Relaxed crystal structures

TbAu2Al2 (P4/nmm), relaxed in r2SCAN:
{"group": "P4/nmm", "origin": 2, "cell": {"a": 4.301, "c": 10.509}, "sites": [["Tb", "2c", 0.25, 0.25, 0.2492], ["Au", "2a", 0.75, 0.25, 0], ["Au", "2c", 0.25, 0.25, 0.6338], ["Al", "2b", 0.75, 0.25, 0.5], ["Al", "2c", 0.25, 0.25, 0.8679]]}

TbCu4Au (F-43m), relaxed in r2SCAN:
{"group": "F-43m", "cell": {"a": 7.063}, "sites": [["Tb", "4a", 0, 0, 0], ["Au", "4c", 0.25, 0.25, 0.25], ["Cu", "16e", 0.6241, 0.6241, 0.6241]]}

TbAu2In (Fm-3m), relaxed in r2SCAN:
{"group": "Fm-3m", "cell": {"a": 6.952}, "sites": [["Tb", "4a", 0, 0, 0], ["In", "4b", 0.5, 0.5, 0.5], ["Au", "8c", 0.25, 0.25, 0.25]]}

TbPd6Au (Fm-3m), relaxed in r2SCAN:
{"group": "Fm-3m", "cell": {"a": 8.049}, "sites": [["Tb", "4a", 0, 0, 0], ["Au", "4b", 0.5, 0.5, 0.5], ["Pd", "24d", 0, 0.25, 0.25]]}

TbIn6Al (Fm-3m), relaxed in r2SCAN:
{"group": "Fm-3m", "cell": {"a": 9.246}, "sites": [["Tb", "4a", 0, 0, 0], ["Al", "4b", 0.5, 0.5, 0.5], ["In", "24d", 0, 0.25, 0.25]]}

TbAuHg6 (Fm-3m), relaxed in r2SCAN:
{"group": "Fm-3m", "cell": {"a": 9.112}, "sites": [["Tb", "4a", 0, 0, 0], ["Au", "4b", 0.5, 0.5, 0.5], ["Hg", "24d", 0, 0.25, 0.25]]}

TbHg3 (Pm-3m), relaxed in r2SCAN:
{"group": "Pm-3m", "cell": {"a": 4.569}, "sites": [["Tb", "1a", 0, 0, 0], ["Hg", "3c", 0, 0.5, 0.5]]}

TbAu4Cd3 (Im-3m), relaxed in r2SCAN:
{"group": "Im-3m", "cell": {"a": 6.861}, "sites": [["Tb", "2a", 0, 0, 0], ["Cd", "6b", 0, 0.5, 0.5], ["Au", "8c", 0.25, 0.25, 0.25]]}

TbAu2Cd (Fm-3m), relaxed in r2SCAN:
{"group": "Fm-3m", "cell": {"a": 6.93}, "sites": [["Tb", "4a", 0, 0, 0], ["Cd", "4b", 0.5, 0.5, 0.5], ["Au", "8c", 0.25, 0.25, 0.25]]}

TbPdAu6 (Fm-3m), relaxed in r2SCAN:
{"group": "Fm-3m", "cell": {"a": 8.379}, "sites": [["Tb", "4a", 0, 0, 0], ["Pd", "4b", 0.5, 0.5, 0.5], ["Au", "24d", 0, 0.25, 0.25]]}

TbPd4Au3 (I4/mmm), relaxed in r2SCAN:
{"group": "I4/mmm", "cell": {"a": 5.954, "c": 7.664}, "sites": [["Tb", "2a", 0, 0, 0], ["Au", "2b", 0, 0, 0.5], ["Au", "4c", 0, 0.5, 0], ["Pd", "8f", 0.25, 0.25, 0.25]]}

TbMgAl6 (Fm-3m), relaxed in r2SCAN:
{"group": "Fm-3m", "cell": {"a": 8.365}, "sites": [["Tb", "4a", 0, 0, 0], ["Mg", "4b", 0.5, 0.5, 0.5], ["Al", "24d", 0, 0.25, 0.25]]}

LiTbAl6 (Fm-3m), relaxed in r2SCAN:
{"group": "Fm-3m", "cell": {"a": 8.319}, "sites": [["Tb", "4a", 0, 0, 0], ["Li", "4b", 0.5, 0.5, 0.5], ["Al", "24d", 0, 0.25, 0.25]]}

TbPd3Au4 (R-3m), relaxed in r2SCAN:
{"group": "R-3m", "cell": {"a": 5.79, "c": 14.355}, "sites": [["Tb", "3a", 0, 0, 0], ["Au", "3b", 0, 0, 0.5], ["Au", "9d", 0.5, 0, 0.5], ["Pd", "9e", 0.5, 0, 0]]}

TbPd3Au4 (P-42m), relaxed in r2SCAN:
{"group": "P-42m", "cell": {"a": 5.794, "c": 8.276}, "sites": [["Tb", "1a", 0, 0, 0], ["Tb", "1b", 0.5, 0.5, 0.5], ["Au", "1c", 0, 0, 0.5], ["Au", "1d", 0.5, 0.5, 0], ["Au", "2e", 0.5, 0, 0], ["Pd", "2f", 0.5, 0, 0.5], ["Au", "4n", 0.2493, 0.2493, 0.2537], ["Pd", "4n", 0.2484, 0.2484, 0.7501]]}

TbPd3Au4 (P4222), relaxed in r2SCAN:
{"group": "P4_222", "cell": {"a": 5.801, "c": 8.257}, "sites": [["Tb", "2c", 0, 0.5, 0], ["Au", "2d", 0, 0.5, 0.5], ["Au", "2a", 0, 0, 0], ["Pd", "2b", 0.5, 0.5, 0], ["Au", "4n", 0.2569, 0.2569, 0.25], ["Pd", "4o", 0.2483, 0.2483, 0.75]]}

Tb2Pd7Au7 (P-42m), relaxed in r2SCAN:
{"group": "P-42m", "cell": {"a": 5.767, "c": 8.268}, "sites": [["Tb", "1a", 0, 0, 0], ["Tb", "1b", 0.5, 0.5, 0.5], ["Au", "1c", 0, 0, 0.5], ["Pd", "1d", 0.5, 0.5, 0], ["Au", "2e", 0.5, 0, 0], ["Pd", "2f", 0.5, 0, 0.5], ["Au", "4n", 0.2525, 0.2525, 0.2507], ["Pd", "4n", 0.248, 0.248, 0.7508]]}

Tb2Pd7Au7 (P222), relaxed in r2SCAN:
{"group": "P222", "cell": {"a": 5.765, "b": 5.707, "c": 8.351}, "sites": [["Tb", "1a", 0, 0, 0], ["Tb", "1h", 0.5, 0.5, 0.5], ["Au", "1d", 0, 0, 0.5], ["Au", "1e", 0.5, 0.5, 0], ["Au", "1b", 0.5, 0, 0], ["Pd", "1c", 0, 0.5, 0], ["Pd", "1f", 0.5, 0, 0.5], ["Pd", "1g", 0, 0.5, 0.5], ["Au", "4u", 0.2459, 0.2533, 0.252], ["Pd", "4u", 0.2502, 0.2478, 0.7499]]}
